Relaxed point defects in CdTe (P63mc)

Each is one defect in a periodic cell, named by the atoms that it adds and removes. Nearby atoms may have rearranged, and its site needn't be the most stable one. Unless it was free, the lattice is the bulk crystal's, which may come from another functional.

One interstitial P atom (Cd24PTe24, charge -3), loosely relaxed in r2SCAN:
49
Lattice="9.2635 0 -7.5962 -4.6318 8.0225 -7.5962 4.6318 8.0225 7.5962" pbc="T T T"
P 4.347 7.874 -13.549
Cd 4.536 5.879 -11.77
Cd 2.716 9.079 -11.785
Te 2.385 9.293 -8.762
Te 4.573 5.422 -8.744
Te 6.907 9.288 -8.531
Cd 2.18 6.608 -7.758
Cd 4.595 2.786 -7.715
Cd 6.961 6.56 -7.68
Cd 0.118 10.622 -7.724
Cd 4.574 10.711 -7.663
Cd 9.23 10.628 -7.649
Cd 9.235 2.127 -7.308
Cd -2.822 6.887 -7.267
Cd 7.054 14.784 -7.217
Te 4.899 2.652 -4.863
Te 2.525 6.596 -4.853
Te 0.069 10.678 -4.864
Te 7.081 6.822 -4.786
Te 4.546 10.632 -4.776
Te 9.273 10.981 -4.83
Te 9.473 3.09 -4.556
Te -1.886 6.664 -4.504
Te 6.301 14.377 -4.352
Cd 2.558 1.351 -3.89
Cd 4.864 5.319 -3.866
Cd 7.011 9.529 -3.871
Cd 2.303 9.227 -3.846
Cd -2.298 9.384 -3.832
Cd 0.345 5.314 -3.583
Cd 9.453 5.698 -3.642
Cd 4.094 13.105 -3.411
Te 2.425 1.343 -1.076
Te 11.435 9.387 -1.115
Te -0.106 13.23 -1.106
Te 4.658 5.329 -1.01
Te 2.282 9.244 -0.991
Te 6.888 9.389 -1
Te 0.012 5.056 -0.788
Te 9.367 5.45 -0.822
Te 4.273 13.384 -0.635
Cd 2.246 6.557 -0.025
Cd 6.964 6.68 -0.033
Cd 4.558 10.667 0.019
Te 6.821 6.697 2.801
Te 2.407 6.957 2.774
Te 4.818 10.725 2.847
Cd 4.54 5.327 3.707
Cd 2.345 9.669 3.717

One interstitial P atom (Cd24PTe24, charge -1), relaxed in r2SCAN:
49
Lattice="9.2635 0 -7.5962 -4.6318 8.0225 -7.5962 4.6318 8.0225 7.5962" pbc="T T T"
Cd 4.656 5.386 -11.4
Cd 2.25 9.181 -11.382
Cd 7.048 9.009 -11.17
P 4.647 9.878 -11.241
Cd 4.581 10.663 -8.778
Te 4.592 5.341 -8.547
Te 2.076 9.263 -8.475
Te 7.087 9.303 -8.324
Cd 9.138 2.734 -7.766
Cd 6.936 14.63 -7.58
Cd 2.258 6.628 -7.543
Cd 6.9 6.627 -7.512
Cd -0.172 10.598 -7.445
Te 9.913 3.587 -5.247
Te 4.586 10.716 -5.091
Te -2.233 6.507 -4.854
Te 4.708 2.674 -4.77
Te 6.884 14.557 -4.766
Te 2.439 6.749 -4.719
Te 6.83 6.828 -4.695
Te -0.058 10.612 -4.628
Te 9.279 10.699 -4.636
Cd 0.155 5.421 -3.851
Cd 2.433 1.295 -3.805
Cd 9.296 5.912 -3.793
Cd 2.424 9.492 -3.844
Cd 6.773 9.545 -3.827
Cd 4.595 13.183 -3.826
Cd 4.665 5.302 -3.706
Te 2.204 1.29 -0.984
Te -0.037 5.445 -1.042
Te 9.203 5.464 -1.017
Te 6.883 9.335 -0.97
Te 2.344 9.359 -0.977
Te -0.047 13.296 -0.978
Te 4.599 13.314 -0.978
Te 4.551 5.253 -0.874
Te 11.508 9.326 -0.903
Cd 2.263 14.652 -0.09
Cd 2.277 6.705 0.017
Cd 6.843 6.654 0.02
Cd 4.605 10.677 0.041
Cd 9.176 10.685 -0.014
Cd 0.093 10.668 0.136
Te 2.492 6.985 2.841
Te 6.957 6.648 2.855
Te 4.797 10.764 2.866
Cd 4.602 5.313 3.762
Cd 2.451 9.592 3.87

One interstitial P atom (Cd24PTe24, charge +1), relaxed in r2SCAN:
49
Lattice="9.2635 0 -7.5962 -4.6318 8.0225 -7.5962 4.6318 8.0225 7.5962" pbc="T T T"
Te 6.913 9.341 -8.716
Te 2.275 9.297 -8.562
Te 4.587 5.277 -8.531
Cd 9.013 2.744 -7.72
Cd 6.887 6.679 -7.68
Cd 4.595 10.655 -7.687
Cd 2.278 6.628 -7.606
Cd 9.198 10.622 -7.645
Cd 6.9 14.653 -7.583
P -3.374 8.892 -5.73
Te 8.93 2.77 -4.807
Te 2.389 6.737 -4.775
Te 7 6.684 -4.829
Te 9.259 10.643 -4.81
Te 4.772 10.707 -4.841
Te 0.414 10.908 -4.813
Te 6.957 14.689 -4.755
Te 4.536 2.719 -4.716
Te -2.37 6.513 -4.7
Cd -1.781 9.588 -3.86
Cd 6.748 1.264 -3.778
Cd 2.257 1.393 -3.751
Cd 0.144 5.398 -3.783
Cd 4.705 5.398 -3.818
Cd 9.342 5.455 -3.774
Cd 6.995 9.317 -3.797
Cd 2.557 9.37 -3.762
Cd 11.561 9.371 -3.816
Cd 4.667 13.344 -3.806
Cd 9.174 13.252 -3.76
Te 4.62 5.334 -0.984
Te 9.212 5.326 -0.958
Te -0.008 5.398 -0.966
Te 2.295 9.331 -0.951
Te 6.877 9.31 -0.965
Te 11.444 9.289 -0.983
Te 4.619 13.297 -0.962
Te -0.06 13.324 -0.947
Te 2.258 1.336 -0.788
Cd 4.652 2.683 -0.013
Cd 2.337 6.665 -0.001
Cd 6.901 6.659 0.026
Cd 4.592 10.636 0.038
Cd 9.156 10.631 0.04
Cd 2.289 14.526 0.003
Te 2.392 6.696 2.829
Te 7.038 6.776 2.871
Te 4.6 10.747 2.886
Cd 4.739 5.497 3.842

One interstitial P atom (Cd24PTe24, charge +3), relaxed in r2SCAN:
49
Lattice="9.2635 0 -7.5962 -4.6318 8.0225 -7.5962 4.6318 8.0225 7.5962" pbc="T T T"
Cd 4.689 5.316 -11.329
Cd 2.391 9.138 -11.224
Te 4.593 5.272 -8.498
Te 2.3 9.26 -8.463
Te 6.89 9.423 -8.547
Cd 6.891 6.745 -7.761
Cd 2.274 6.568 -7.556
Cd 0.014 10.644 -7.626
Cd 4.542 10.703 -7.617
Cd 9.251 10.677 -7.605
Cd 6.958 14.661 -7.571
P 6.976 4.024 -5.835
Te 4.947 2.838 -4.802
Te 9.043 2.86 -4.815
Te 6.983 6.416 -4.835
Te 4.614 10.728 -4.784
Te 9.349 10.68 -4.76
Te 0.052 10.782 -4.797
Te -2.29 6.641 -4.735
Te 2.295 6.753 -4.739
Te 7.018 14.63 -4.743
Cd 2.333 9.414 -3.771
Cd 0.061 5.386 -3.722
Cd 9.53 5.522 -3.655
Cd -1.829 9.137 -3.656
Cd 0.101 13.414 -3.748
Cd 4.703 13.377 -3.74
Cd 4.487 5.5 -3.628
Cd 6.97 9.862 -3.645
Te 2.252 9.309 -0.959
Te 2.362 1.227 -0.916
Te -0.025 5.32 -0.901
Te 4.554 5.295 -0.876
Te 9.254 5.346 -0.905
Te 6.828 9.259 -0.944
Te 11.55 9.312 -0.895
Te -0.016 13.337 -0.939
Te 4.615 13.299 -0.933
Cd 0.057 2.581 -0.135
Cd 9.136 10.569 -0.102
Cd 6.89 6.577 -0.029
Cd 2.251 6.674 0.029
Cd 4.526 10.641 -0.011
Cd 2.303 14.584 0.02
Te 7.051 6.659 2.799
Te 2.468 6.773 2.848
Te 4.648 10.775 2.83
Cd 6.517 9.102 3.948
Cd 2.388 9.406 3.877

One interstitial P atom (Cd24PTe24, charge -2, atomic moments summing to 0.5 μB), loosely relaxed in r2SCAN:
49
Lattice="9.2635 0 -7.5962 -4.6318 8.0225 -7.5962 4.6318 8.0225 7.5962" pbc="T T T"
P 4.338 7.867 -13.435
Cd 4.631 5.818 -11.684
Cd 2.685 9.168 -11.705
Te 4.574 5.4 -8.719
Te 2.35 9.289 -8.737
Te 6.913 9.292 -8.512
Cd 2.196 6.608 -7.725
Cd 6.954 6.563 -7.668
Cd 0.079 10.624 -7.698
Cd 4.562 10.685 -7.665
Cd 9.226 10.625 -7.603
Cd 9.201 2.172 -7.319
Cd -2.804 6.847 -7.289
Cd 7.007 14.767 -7.343
Te 4.873 2.657 -4.842
Te 2.513 6.621 -4.842
Te 7.068 6.811 -4.788
Te 4.58 10.619 -4.791
Te 0.108 10.713 -4.84
Te 9.303 10.958 -4.789
Te 9.511 3.041 -4.572
Te -1.874 6.708 -4.548
Te 6.41 14.422 -4.499
Cd 2.519 1.373 -3.874
Cd 4.843 5.329 -3.859
Cd 7.034 9.511 -3.857
Cd 2.326 9.25 -3.822
Cd -2.208 9.42 -3.776
Cd 9.427 5.669 -3.681
Cd 0.337 5.311 -3.605
Cd 4.154 13.125 -3.548
Te 11.431 9.358 -1.081
Te -0.129 13.244 -1.067
Te 2.368 1.329 -1.037
Te 4.63 5.316 -1.011
Te 2.27 9.264 -0.976
Te 6.875 9.38 -0.999
Te 9.309 5.408 -0.867
Te -0.005 5.069 -0.814
Te 4.317 13.398 -0.757
Cd 9.198 10.779 -0.094
Cd 2.234 6.565 -0.042
Cd 6.93 6.677 -0.049
Cd 4.552 10.696 -0.006
Te 6.835 6.724 2.792
Te 2.401 6.914 2.772
Te 4.792 10.735 2.833
Cd 4.562 5.361 3.731
Cd 2.36 9.598 3.723

One interstitial P atom (Cd24PTe24, atomic moments summing to 0.6 μB), loosely relaxed in r2SCAN:
49
Lattice="9.2635 0 -7.5962 -4.6318 8.0225 -7.5962 4.6318 8.0225 7.5962" pbc="T T T"
P 4.781 9.537 -12.782
Cd 2.446 9.202 -11.472
Cd 4.8 5.357 -11.4
Te 2.346 9.28 -8.619
Te 6.97 9.289 -8.629
Te 4.675 5.295 -8.545
Cd 4.656 10.587 -7.656
Cd 2.332 6.606 -7.62
Cd 7.011 6.614 -7.603
Cd 0.058 10.647 -7.617
Cd 6.978 14.646 -7.556
Te 8.337 3.719 -5.076
Te 2.418 6.653 -4.774
Te 6.964 6.944 -4.754
Te 0.034 10.699 -4.774
Te 4.584 10.702 -4.81
Te 9.31 10.722 -4.79
Te 4.687 2.617 -4.713
Te -2.122 6.618 -4.728
Te 6.983 14.526 -4.725
Cd 4.781 5.353 -3.857
Cd -2.311 9.391 -3.879
Cd 0.164 5.294 -3.757
Cd 2.33 9.316 -3.804
Cd 6.939 9.578 -3.762
Cd 4.624 13.324 -3.786
Cd 0.105 13.357 -3.78
Cd 9.411 5.837 -3.599
Te 2.447 1.194 -1.003
Te 4.641 5.283 -1.004
Te 11.473 9.245 -1.039
Te 2.299 9.262 -0.966
Te 0.022 13.319 -0.952
Te 4.655 13.267 -0.958
Te 0.024 5.142 -0.933
Te 9.277 5.305 -0.873
Te 6.949 9.325 -0.943
Cd 0.012 2.296 -0.141
Cd 2.289 6.563 -0.053
Cd 6.915 6.633 -0.025
Cd -0.015 10.629 -0.038
Cd 4.604 10.597 -0.007
Cd 9.254 10.659 0.05
Cd 2.357 14.585 0.047
Te 2.486 6.738 2.787
Te 6.998 6.672 2.811
Te 4.709 10.68 2.826
Cd 2.371 9.403 3.729
Cd 7.003 9.33 3.762

One interstitial P atom (Cd24PTe24, charge +2, atomic moments summing to 0.5 μB), relaxed in r2SCAN:
49
Lattice="9.2635 0 -7.5962 -4.6318 8.0225 -7.5962 4.6318 8.0225 7.5962" pbc="T T T"
Cd 4.698 5.318 -11.381
Cd 2.424 9.182 -11.265
Te 4.587 5.299 -8.542
Te 2.284 9.304 -8.487
Te 6.898 9.334 -8.514
Cd 9.22 2.625 -7.654
Cd 6.904 6.636 -7.661
Cd 2.264 6.603 -7.6
Cd 9.236 10.64 -7.598
Cd -0.032 10.653 -7.612
Cd 4.584 10.663 -7.591
Cd 6.929 14.633 -7.621
P 6.963 3.98 -5.378
Te 4.789 2.747 -4.763
Te 7.013 6.701 -4.755
Te 2.323 6.757 -4.769
Te 4.654 10.733 -4.76
Te 9.31 10.666 -4.756
Te 0.01 10.75 -4.776
Te 7.02 14.659 -4.781
Te 9.278 2.727 -4.737
Te -2.274 6.675 -4.744
Cd 0.07 5.407 -3.75
Cd 2.34 9.428 -3.799
Cd 0.09 13.399 -3.768
Cd 4.719 13.39 -3.756
Cd 4.572 5.523 -3.696
Cd 9.475 5.491 -3.715
Cd -2.088 9.26 -3.697
Cd 6.966 9.536 -3.724
Te 2.267 9.317 -0.974
Te -0.022 13.308 -0.95
Te 2.293 1.268 -0.896
Te -0.015 5.316 -0.924
Te 4.591 5.306 -0.919
Te 9.229 5.308 -0.935
Te 6.884 9.301 -0.93
Te 11.549 9.293 -0.943
Te 4.595 13.317 -0.944
Cd 9.215 10.63 -0.101
Cd 6.907 6.628 -0.025
Cd 2.278 6.667 -0.001
Cd 4.558 10.64 -0.033
Cd 2.279 14.613 0.013
Te 7.041 6.667 2.814
Te 2.454 6.756 2.829
Te 4.666 10.779 2.814
Cd 2.386 9.412 3.821
Cd 6.628 9.172 3.935
